Relaxed structures: I4/mmm TiGa3(001) on F-43m ZnS(100)

2 cells of TiGa3(001) on 2 of ZnS(100), with [1-10] along [001]; the film is strained by +1.2% and +1.2% in the plane and −0.7% along its normal. The learned potential PET-MAD placed the film on the substrate, for up to three pairs of terminations. DFT then relaxed up to 6 Å on each side of the interface, with the rest of the substrate held and the rest of the film rigid, and the same atoms of each slab alone.

The interface (18 Ga, 14 S, 6 Ti and 14 Zn atoms), relaxed in r2SCAN+rVV10:
52
Lattice="3.7975 3.7975 0 -3.7975 3.7975 0 0 0 43.2" pbc="T T F"
Zn 1.893 1.901 6.787
S -0.215 1.901 6.987
S 0.205 5.699 6.983
Zn -0.002 0.001 8.374
Zn -0.002 3.801 8.374
S -1.901 3.815 9.726
S 1.896 3.783 9.724
Zn -1.898 1.899 11.064
Zn 1.899 1.901 11.085
S 0 1.899 12.408
S 0 5.696 12.408
Zn 0 0 13.75
Zn 0 3.797 13.75
S -1.899 3.798 15.093
S 1.899 3.797 15.093
Zn -1.899 1.899 16.435
Zn 1.899 1.899 16.435
S 0 1.899 17.778
S 0 5.696 17.778
Zn 0 0 19.125
Zn 0 3.797 19.106
S -1.885 3.797 20.453
S 1.885 3.797 20.453
Zn -1.899 5.695 21.802
Zn 1.899 5.695 21.802
S 0 1.699 23.144
S 0 5.893 23.144
Zn 0 3.796 23.911
Ti -0.001 1.894 25.736
Ga -1.929 3.796 25.708
Ga 1.928 3.796 25.708
Ti -0.001 5.698 25.736
Ga 1.898 1.898 27.884
Ga -0.001 3.797 27.869
Ga 3.797 3.797 27.882
Ga 1.898 5.695 27.884
Ga -0.001 1.9 30.042
Ti -1.9 3.797 30.047
Ti 1.897 3.797 30.048
Ga -0.001 5.694 30.042
Ga -0.001 0.001 32.217
Ga -1.9 1.9 32.215
Ga 1.897 1.9 32.215
Ga -0.001 3.799 32.217
Ti -0.002 1.893 34.303
Ti -0.002 5.691 34.303
Ga -1.898 3.794 34.396
Ga 1.9 3.794 34.396
Ga 0 0.003 36.511
Ga -1.901 1.902 36.517
Ga 1.896 1.902 36.517
Ga 0 3.8 36.511

The strained slab of I4/mmm TiGa3(001) alone (18 Ga and 6 Ti atoms), relaxed in r2SCAN+rVV10:
24
Lattice="3.7975 3.7975 0 -3.7975 3.7975 0 0 0 25.6" pbc="T T F"
Ga -1.902 3.798 7.331
Ga 1.896 3.798 7.29
Ti -0.003 1.9 7.656
Ti -0.003 5.697 7.656
Ga 1.896 1.903 9.687
Ga 0 3.799 9.687
Ga 3.792 3.799 9.687
Ga 1.896 5.694 9.687
Ga -0.003 1.901 11.803
Ga -0.003 5.699 11.803
Ti -1.902 3.8 11.914
Ti 1.895 3.8 11.917
Ga -0.003 0.005 14.059
Ga -1.902 1.903 14.058
Ga 1.895 1.903 14.058
Ga -0.003 3.802 14.059
Ti -0.004 1.897 16.145
Ti -0.004 5.695 16.145
Ga -1.9 3.798 16.238
Ga 1.898 3.798 16.238
Ga -0.002 0.007 18.354
Ga -1.904 1.906 18.36
Ga 1.894 1.906 18.36
Ga -0.002 3.804 18.354

The interface (18 Ga, 14 S, 6 Ti and 14 Zn atoms), relaxed in r2SCAN+rVV10:
52
Lattice="3.7975 3.7975 0 -3.7975 3.7975 0 0 0 44.8" pbc="T T F"
S -0.004 1.899 6.798
Zn -0.004 0.452 8.408
Zn -0.002 3.349 8.406
S -1.901 3.801 9.67
S 1.893 3.801 9.671
Zn -1.876 5.699 11.024
Zn 1.87 5.699 11.025
S -0.003 1.899 12.351
S -0.003 5.697 12.38
Zn 0 0 13.707
Zn 0 3.797 13.707
S -1.899 3.798 15.049
S 1.899 3.797 15.049
Zn -1.899 1.899 16.392
Zn 1.899 1.899 16.392
S 0 1.899 17.735
S 0 5.696 17.735
Zn 0 0 19.077
Zn 0 3.797 19.077
S -1.899 3.8 20.409
S 1.899 3.763 20.426
Zn 1.899 5.695 21.713
Zn -1.899 5.662 21.8
S -0.046 1.854 23.102
S 0.046 5.652 23.102
Zn 0.175 3.729 24.475
Zn 3.623 3.729 24.475
S -1.899 4.444 25.612
Ga 1.898 3.006 26.219
Ti 0.182 0.347 27.309
Ti -0.182 4.147 27.309
Ga -1.898 2.051 27.508
Ga 0.051 2.242 29.42
Ga -0.052 6.04 29.42
Ga -1.899 4.141 29.45
Ga 1.898 4.059 29.465
Ga 0.016 0.342 31.585
Ti -1.899 2.22 31.581
Ti 1.898 2.257 31.579
Ga -0.017 4.139 31.585
Ga 0.001 2.231 33.747
Ga -1.899 4.13 33.745
Ga 1.899 4.13 33.745
Ga 0 6.029 33.747
Ti -0.001 0.326 35.833
Ti -0.001 4.124 35.833
Ga -1.897 2.227 35.926
Ga 1.901 2.227 35.926
Ga 0.001 2.233 38.041
Ga -1.9 4.133 38.047
Ga 1.897 4.133 38.047
Ga 0.001 6.031 38.041

The interface (18 Ga, 14 S, 6 Ti and 14 Zn atoms), relaxed in r2SCAN+rVV10:
52
Lattice="3.7975 3.7975 0 -3.7975 3.7975 0 0 0 43.2" pbc="T T F"
Zn 1.893 1.901 6.677
S -0.215 1.901 6.878
S 0.205 5.699 6.873
Zn -0.002 0.001 8.264
Zn -0.002 3.801 8.264
S -1.901 3.815 9.616
S 1.896 3.783 9.615
Zn -1.898 1.899 10.954
Zn 1.899 1.901 10.976
S 0 1.899 12.298
S 0 5.696 12.298
Zn 0 0 13.641
Zn 0 3.797 13.641
S -1.899 3.798 14.983
S 1.899 3.797 14.983
Zn -1.899 1.899 16.326
Zn 1.899 1.899 16.326
S 0 1.899 17.669
S 0 5.696 17.669
Zn -3.795 3.798 19.012
Zn 0.003 3.798 19
S -1.887 3.801 20.344
S 1.893 3.8 20.345
Zn -1.893 1.903 21.69
Zn -1.894 5.699 21.69
S 0.006 1.759 23.017
S 0.006 5.846 23.017
Zn 0.017 3.803 23.976
Ga 0.02 1.725 25.675
Ga 0.02 5.894 25.669
Ga -1.821 3.809 25.861
Ga 1.857 3.809 25.858
Ti -1.877 1.908 27.809
Ti -1.876 5.707 27.809
Ga 0.022 3.808 27.89
Ga -3.774 3.808 28.011
Ga 0.023 1.928 29.991
Ga -1.869 3.809 29.989
Ga 1.914 3.809 29.989
Ga 0.023 5.689 29.991
Ti -3.776 3.809 32.127
Ti 0.021 3.809 32.127
Ga -1.876 1.911 32.205
Ga -1.876 5.708 32.205
Ga 0.024 1.912 34.347
Ga -1.871 3.81 34.349
Ga 1.927 3.809 34.349
Ga 0.024 5.709 34.347
Ti -1.872 1.903 36.393
Ti -1.872 5.701 36.393
Ga -3.774 3.798 36.572
Ga 0.023 3.798 36.572

The strained slab of I4/mmm TiGa3(001) alone (18 Ga and 6 Ti atoms), relaxed in r2SCAN+rVV10:
24
Lattice="3.7975 3.7975 0 -3.7975 3.7975 0 0 0 24" pbc="T T F"
Ga 0.023 1.914 6.609
Ga -1.875 3.814 6.609
Ga 1.923 3.813 6.609
Ga 0.024 5.712 6.609
Ti -1.875 1.914 8.71
Ti -1.875 5.712 8.71
Ga -3.774 3.813 8.754
Ga 0.024 3.813 8.754
Ga 0.024 1.914 10.856
Ga -1.875 3.813 10.857
Ga 1.922 3.813 10.857
Ga 0.024 5.712 10.857
Ti -3.774 3.813 12.997
Ti 0.023 3.813 12.997
Ga -1.874 1.915 13.075
Ga -1.874 5.713 13.075
Ga 0.025 1.916 15.218
Ga -1.869 3.814 15.22
Ga 1.928 3.814 15.22
Ga 0.025 5.714 15.218
Ti -1.87 1.908 17.263
Ti -1.87 5.705 17.263
Ga -3.772 3.803 17.442
Ga 0.025 3.803 17.442
